Relaxed point defects in LiInTe2 (I-42d)

Each is one defect in a periodic cell, named by the atoms that it adds and removes. Nearby atoms may have rearranged, and its site needn't be the most stable one. Unless it was free, the lattice is the bulk crystal's, which may come from another functional.

In in place of one Te atom (In13Li12Te23, charge -1), relaxed in r2SCAN+rVV10:
48
Lattice="3.2203 -9.6608 -6.2998 3.2203 9.6608 -6.2998 9.6608 -3.2203 6.2998" pbc="T T T"
Li 6.592 -3.198 -9.439
In 9.311 0.352 -9.42
Li 6.259 3.539 -9.096
Te 4.917 -4.683 -7.932
Te 4.987 1.512 -7.908
Te 8.199 -1.761 -7.759
Li 3.344 3.15 -6.378
Li 3.322 -3.181 -6.348
Li 9.743 -3.355 -6.223
In 6.556 -0.16 -6.24
In 6.117 -6.621 -6.086
In 4.132 -8.488 -5.064
Te 14.523 -4.966 -4.761
Te 8.058 -4.894 -4.755
Te 4.834 4.804 -4.771
Te 11.304 -1.629 -4.739
Te 8.137 1.602 -4.722
Te 4.789 -1.613 -4.636
Li 9.648 -6.434 -3.16
In 12.942 -3.269 -3.196
In 6.557 -3.224 -3.164
Li 9.74 0.001 -3.173
Li 3.306 0.089 -3.087
In 6.446 3.185 -3.128
Te 11.191 -11.173 -1.781
Te 11.306 -4.871 -1.581
Te 8.109 -1.517 -1.568
Te 11.375 1.558 -1.606
Te 8.139 4.866 -1.628
Te 8.075 -7.951 -1.521
Te 4.943 -4.801 -1.471
Te 1.657 -1.481 -1.512
Te 4.829 1.662 -1.494
Li 12.258 6.07 -0.519
In 9.685 -9.607 -0.019
In 9.736 -3.17 -0.007
Li 6.352 -0.07 -0.04
In 9.622 3.116 -0.034
Li 6.529 -6.423 0.085
In 3.3 -3.136 0.107
Te 7.945 1.553 1.519
Te 11.421 -8.017 1.561
Te 8.087 -4.757 1.618
Te 11.395 -1.564 1.572
Te 4.741 -1.418 1.69
Li 6.353 -3.125 3.032
In 9.758 0.142 3.11
In 9.764 -6.39 3.156
